Relaxed structures: P63/mmc SrIn2P2(0001) on I41/amd YPO4(100)

6 cells of SrIn2P2(0001) on 2 of YPO4(100), with [1-100] along [010]; the film is strained by −2.3% and −3.6% in the plane and +2.0% along its normal. The learned potential PET-MAD placed the film on the substrate, for up to three pairs of terminations. DFT then relaxed up to 6 Å on each side of the interface, with the rest of the substrate held and the rest of the film rigid, and the same atoms of each slab alone.

The interface (36 In, 96 O, 60 P, 18 Sr and 24 Y atoms), relaxed in r2SCAN+rVV10:
234
Lattice="0 6.8611 0 -12.0437 0 0 0 0 60.48" pbc="T T F"
O -6.538 0 7.083
O -0.516 0 7.083
O -7.014 3.429 7.083
O -0.992 3.429 7.083
P -7.546 0 8.205
P -1.524 0 8.205
O -8.552 1.186 8.194
O -2.53 1.186 8.194
O -11.021 2.244 8.194
O -4.999 2.244 8.194
P -12.027 3.431 8.204
P -6.005 3.431 8.204
O -11.023 4.618 8.19
O -5.001 4.618 8.19
O -8.551 5.674 8.191
O -2.529 5.674 8.191
Y -10.633 0 8.325
Y -4.612 0 8.325
Y -8.941 3.431 8.327
Y -2.919 3.431 8.327
O -6.895 3.432 9.493
O -0.873 3.432 9.493
O -6.655 6.86 9.493
O -0.633 6.86 9.493
O -9.563 3.433 10.51
O -3.541 3.433 10.51
O -10.011 6.859 10.51
O -3.989 6.859 10.51
P -9.042 0 11.711
Y -6.04 0.001 11.707
P -3.02 0 11.711
Y -0.018 0.001 11.707
O -8.088 1.206 11.712
O -2.066 1.206 11.712
O -11.485 2.226 11.713
O -5.463 2.226 11.713
P -10.53 3.431 11.712
Y -7.51 3.432 11.706
P -4.508 3.431 11.712
Y -1.488 3.432 11.706
O -11.486 4.636 11.715
O -5.464 4.636 11.715
O -8.086 5.656 11.714
O -2.064 5.656 11.714
O -9.989 0 12.921
O -3.967 0 12.921
O -9.582 3.431 12.921
O -3.56 3.431 12.921
O -6.571 0 13.945
O -0.549 0 13.945
O -6.978 3.431 13.945
O -0.956 3.431 13.945
Y -10.538 0 15.148
P -7.527 0 15.148
Y -4.516 0 15.148
P -1.505 0 15.148
O -8.484 1.204 15.148
O -2.462 1.204 15.148
O -11.087 2.227 15.148
O -5.065 2.227 15.148
Y -9.033 3.431 15.148
P -6.022 3.431 15.148
Y -3.011 3.431 15.148
P 0 3.431 15.148
O -11.087 4.634 15.148
O -5.065 4.634 15.148
O -8.484 5.658 15.148
O -2.462 5.658 15.148
O -6.571 0 16.352
O -0.549 0 16.352
O -6.978 3.431 16.352
O -0.956 3.431 16.352
O -9.989 0 17.375
O -3.967 0 17.375
O -9.582 3.431 17.375
O -3.56 3.431 17.375
P -9.033 0 18.579
Y -6.022 0 18.579
P -3.011 0 18.579
Y 0 0 18.579
O -8.076 1.204 18.579
O -2.054 1.204 18.579
O -11.495 2.227 18.579
O -5.473 2.227 18.579
P -10.538 3.431 18.579
Y -7.527 3.431 18.579
P -4.516 3.431 18.579
Y -1.505 3.431 18.579
O -11.495 4.634 18.579
O -5.473 4.634 18.579
O -8.076 5.658 18.579
O -2.054 5.658 18.579
O -9.989 0 19.782
O -3.967 0 19.782
O -9.582 3.431 19.782
O -3.56 3.431 19.782
O -6.571 0 20.806
O -0.549 0 20.806
O -6.978 3.431 20.806
O -0.956 3.431 20.806
P -7.523 0 22.023
Y -4.524 0.002 21.992
P -1.496 0.002 22.016
O -8.493 1.202 22.02
O -2.453 1.208 22.009
O -11.078 2.228 22.025
O -5.07 2.229 22.016
Y -9.03 3.429 22.035
P -6.032 3.431 22.024
Y -3.027 3.431 22.005
P -0.001 3.427 22.009
O -11.082 4.63 22.035
O -5.07 4.634 22.02
O -8.492 5.658 22.023
O -2.452 5.655 22.017
Y -10.53 6.86 22.026
O -6.574 0.003 23.225
O -0.507 0.008 23.199
O -6.994 3.429 23.23
O -0.972 3.418 23.204
O -3.967 0.04 24.147
O -9.949 0.004 24.35
O -3.593 3.417 24.256
O -9.614 3.415 24.362
O -2.01 5.655 25.21
P -2.954 0.011 25.316
O -1.974 1.209 25.278
Y -1.567 3.436 25.357
Y -5.902 0.008 25.484
O -8.018 1.208 25.544
O -11.587 2.234 25.535
O -5.497 2.243 25.497
P -10.618 3.439 25.53
Y -7.567 3.434 25.522
P -4.532 3.433 25.484
O -11.601 4.627 25.455
O -5.482 4.635 25.479
O -8.006 5.66 25.532
Y -12.019 6.852 25.453
P -8.968 6.86 25.545
O -3.818 0.018 26.547
O -3.526 3.433 26.667
O -9.804 3.486 26.822
O -9.893 6.841 26.787
In -1.284 6.614 28.385
In -7.117 3.398 28.614
In -5.563 6.825 28.595
In -11.034 3.374 28.862
In -3.367 3.398 28.921
In -9.294 6.733 28.96
P -1.176 2.21 29.492
P -3.334 5.732 29.815
P -9.156 2.182 29.942
P -11.327 5.623 29.941
P -5.25 2.185 30.033
P -7.372 5.583 30.097
Sr -3.236 1.043 31.857
Sr -11.308 1.058 31.881
Sr -5.291 4.533 31.884
Sr -1.303 4.51 31.86
Sr -7.237 1.071 31.95
Sr -9.297 4.457 31.99
P -11.295 3.36 33.879
P -7.28 3.36 33.879
P -3.266 3.36 33.879
P -9.287 6.791 33.879
P -5.273 6.791 33.879
P -1.258 6.791 33.879
In -9.287 2.224 35.055
In -5.273 2.224 35.055
In -1.258 2.224 35.055
In -11.295 5.654 35.055
In -7.28 5.654 35.055
In -3.266 5.654 35.055
In -9.287 2.219 37.834
In -5.273 2.219 37.834
In -1.258 2.219 37.834
In -11.295 5.649 37.834
In -7.28 5.649 37.834
In -3.265 5.649 37.834
P -11.295 3.355 39.011
P -7.28 3.355 39.011
P -3.266 3.355 39.011
P -9.287 6.785 39.011
P -5.273 6.785 39.011
P -1.258 6.785 39.011
Sr -11.295 1.064 41.003
Sr -7.281 1.064 41.003
Sr -3.266 1.064 41.003
Sr -9.288 4.495 41.003
Sr -5.274 4.495 41.003
Sr -1.259 4.495 41.003
P -9.288 2.204 42.994
P -5.273 2.204 42.994
P -1.259 2.204 42.994
P -11.295 5.634 42.994
P -7.28 5.634 42.994
P -3.266 5.634 42.994
In -11.295 3.34 44.171
In -7.28 3.34 44.171
In -3.266 3.34 44.171
In -9.288 6.771 44.171
In -5.273 6.771 44.171
In -1.258 6.771 44.171
In -11.295 3.346 46.949
In -7.28 3.346 46.949
In -3.266 3.346 46.949
In -9.287 6.777 46.949
In -5.273 6.777 46.949
In -1.258 6.777 46.949
P -9.288 2.21 48.127
P -5.273 2.21 48.127
P -1.258 2.21 48.127
P -11.295 5.641 48.127
P -7.28 5.641 48.127
P -3.266 5.641 48.127
Sr -11.295 1.076 50.163
Sr -7.28 1.076 50.163
Sr -3.265 1.076 50.163
Sr -9.287 4.507 50.163
Sr -5.273 4.507 50.163
Sr -1.258 4.507 50.163
P -11.295 3.374 52.118
P -7.281 3.374 52.118
P -3.266 3.374 52.118
P -9.288 6.805 52.118
P -5.273 6.805 52.118
P -1.259 6.805 52.118
In -9.288 2.244 53.376
In -5.273 2.244 53.376
In -1.259 2.244 53.376
In -11.295 5.674 53.376
In -7.281 5.674 53.376
In -3.266 5.674 53.376

The strained slab of P63/mmc SrIn2P2(0001) alone (36 In, 36 P and 18 Sr atoms), relaxed in r2SCAN+rVV10:
90
Lattice="0 6.8611 0 -12.0437 0 0 0 0 38.4" pbc="T T F"
In -11.511 3.249 6.405
In -5.081 6.859 6.5
In -3.25 3.326 6.638
In -7.245 3.284 7.591
In -9.276 6.764 7.574
In -1.28 6.813 7.63
P -9.445 2.295 8.129
P -11.282 5.468 8.143
P -7.14 5.704 8.143
P -3.294 5.589 8.249
P -5.213 2.167 8.282
P -1.231 2.289 8.304
Sr -3.292 1.088 10.218
Sr -5.194 4.519 10.219
Sr -1.275 4.458 10.248
Sr -7.216 1.042 10.302
Sr -11.309 1.096 10.294
Sr -9.303 4.471 10.313
P -11.284 3.362 12.24
P -7.269 3.362 12.24
P -3.255 3.362 12.24
P -9.277 6.793 12.24
P -5.262 6.793 12.24
P -1.248 6.793 12.24
In -9.277 2.225 13.417
In -5.262 2.225 13.417
In -1.248 2.225 13.417
In -11.284 5.656 13.417
In -7.269 5.656 13.417
In -3.255 5.656 13.417
In -9.277 2.22 16.195
In -5.262 2.22 16.195
In -1.247 2.22 16.195
In -11.284 5.651 16.195
In -7.269 5.651 16.195
In -3.255 5.651 16.195
P -11.284 3.357 17.372
P -7.269 3.357 17.372
P -3.255 3.357 17.372
P -9.277 6.787 17.372
P -5.262 6.787 17.372
P -1.248 6.787 17.372
Sr -11.285 1.066 19.364
Sr -7.27 1.066 19.364
Sr -3.255 1.066 19.364
Sr -9.277 4.497 19.364
Sr -5.263 4.497 19.364
Sr -1.248 4.497 19.364
P -9.277 2.206 21.356
P -5.262 2.206 21.356
P -1.248 2.206 21.356
P -11.284 5.636 21.356
P -7.27 5.636 21.356
P -3.255 5.636 21.356
In -11.284 3.342 22.532
In -7.27 3.342 22.532
In -3.255 3.342 22.532
In -9.277 6.773 22.532
In -5.262 6.773 22.532
In -1.248 6.773 22.532
In -11.284 3.348 25.311
In -7.269 3.348 25.311
In -3.255 3.348 25.311
In -9.277 6.779 25.311
In -5.262 6.779 25.311
In -1.248 6.779 25.311
P -9.277 2.212 26.488
P -5.262 2.212 26.488
P -1.248 2.212 26.488
P -11.284 5.642 26.488
P -7.269 5.642 26.488
P -3.255 5.642 26.488
Sr -11.284 1.078 28.524
Sr -7.269 1.078 28.524
Sr -3.255 1.078 28.524
Sr -9.276 4.509 28.524
Sr -5.262 4.509 28.524
Sr -1.247 4.509 28.524
P -11.284 3.376 30.48
P -7.27 3.376 30.48
P -3.255 3.376 30.48
P -9.277 6.807 30.48
P -5.263 6.807 30.48
P -1.248 6.807 30.48
In -9.277 2.245 31.738
In -5.263 2.245 31.738
In -1.248 2.245 31.738
In -11.284 5.676 31.738
In -7.27 5.676 31.738
In -3.255 5.676 31.738
